Relaxed surfaces of TlBiHf4B8Ta2 (C2/c)

Miller indices refer to the conventional cell with roughly a = 4.6 Å, b = 44.1 Å, c = 6.3 Å, beta = 133.0°. A slab's termination, or an adsorbate's site, needn't be the most stable one. Unless it was free, the lattice is the bulk crystal's, which may come from another functional.

A (15-1) slab (48 B, 6 Bi, 24 Hf, 12 Ta and 6 Tl atoms), relaxed in r2SCAN with the first 46 atoms held:
96
Lattice="4.6079 0 0 0.8329 24.7271 0 0 0 29.2821" pbc="T T F"
Hf 2.235 2.794 11.707
B 2.901 22.364 11.818
Hf 4.134 24.573 11.954
B 4.539 2.016 12.115
Ta 5.205 21.706 12.163
Bi 4.872 11.414 12.373
B 1.83 23.743 12.394
Bi 2.401 5.666 12.795
B 1.669 18.065 12.774
Ta 2.901 20.102 13.005
B 2.735 15.064 13.053
Hf 3.972 17.235 13.214
B 5.205 19.444 13.35
Hf 5.039 14.287 13.461
B 3.472 1.739 13.556
Tl 2.568 9.079 13.599
B 1.668 16.408 13.643
Hf 4.705 3.862 13.741
B 5.372 23.428 13.854
Hf 1.168 0.916 13.992
B 2.401 3.014 14.186
Ta 3.068 22.776 14.197
B 3.473 0.081 14.425
B 4.134 19.135 14.812
Ta 0.764 21.167 15.041
B 0.597 16.202 15.051
Hf 1.83 18.3 15.245
B 3.068 20.515 15.383
Hf 2.901 15.354 15.496
B 1.331 2.808 15.594
Tl 0.431 10.137 15.639
B 4.135 17.477 15.681
Hf 2.568 4.929 15.776
B 3.234 24.499 15.887
Hf 3.634 1.981 16.023
B 0.264 4.151 16.184
Ta 0.93 23.841 16.232
Bi 0.597 13.549 16.443
B 1.33 1.151 16.463
B 2.002 20.2 16.843
Bi 2.735 7.802 16.864
B 3.068 17.2 17.122
Ta 3.234 22.237 17.074
Hf 4.305 19.37 17.283
B 0.93 21.579 17.419
Hf 0.764 16.422 17.531
Tl 4.468 5.186 7.589
Bi 2.086 3.111 8.582
Tl 2.272 6.378 9.642
B 4.027 24.288 9.568
Hf 4.364 1.608 9.7
B 5.079 21.182 9.9
Hf 1.664 23.452 9.933
B 2.071 0.774 10.052
Ta 2.769 20.649 10.203
B 3.972 22.616 10.183
B 3.881 17.069 10.83
Ta 5.059 19.057 11.04
B 4.925 14.048 11.064
Hf 1.507 16.182 11.163
B 2.745 18.376 11.203
Tl 4.686 7.901 11.4
B 1.002 0.653 11.518
Hf 2.563 13.293 11.456
B 3.8 15.361 11.5
B 3.811 3.849 17.667
B 1.999 18.54 17.721
Hf 0.44 5.951 17.847
Tl 2.831 11.526 17.842
B 0.261 0.823 17.904
Hf 1.496 3.026 18.027
Ta 2.567 0.179 18.258
B 2.729 5.085 18.335
B 3.799 2.196 18.492
B 4.478 21.295 18.909
Ta 1.091 23.308 19.07
B 0.938 18.358 19.189
Hf 2.17 20.48 19.296
B 3.396 22.683 19.437
Hf 3.234 17.59 19.618
B 1.644 4.833 19.82
Hf 2.887 6.862 19.83
B 4.462 19.684 19.773
B 2.72 1.872 20.057
Ta 0.405 1.192 20.209
Hf 3.963 4.03 20.153
B 0.519 6.182 20.183
B 1.583 3.143 20.447
Bi 0.932 15.983 20.505
B 2.323 22.409 21.078
Ta 3.525 24.372 21.068
B 3.375 19.479 21.222
Hf 4.634 21.593 21.341
B 1.221 23.828 21.351
Hf 1.108 18.777 21.611
B 2.281 20.76 21.697
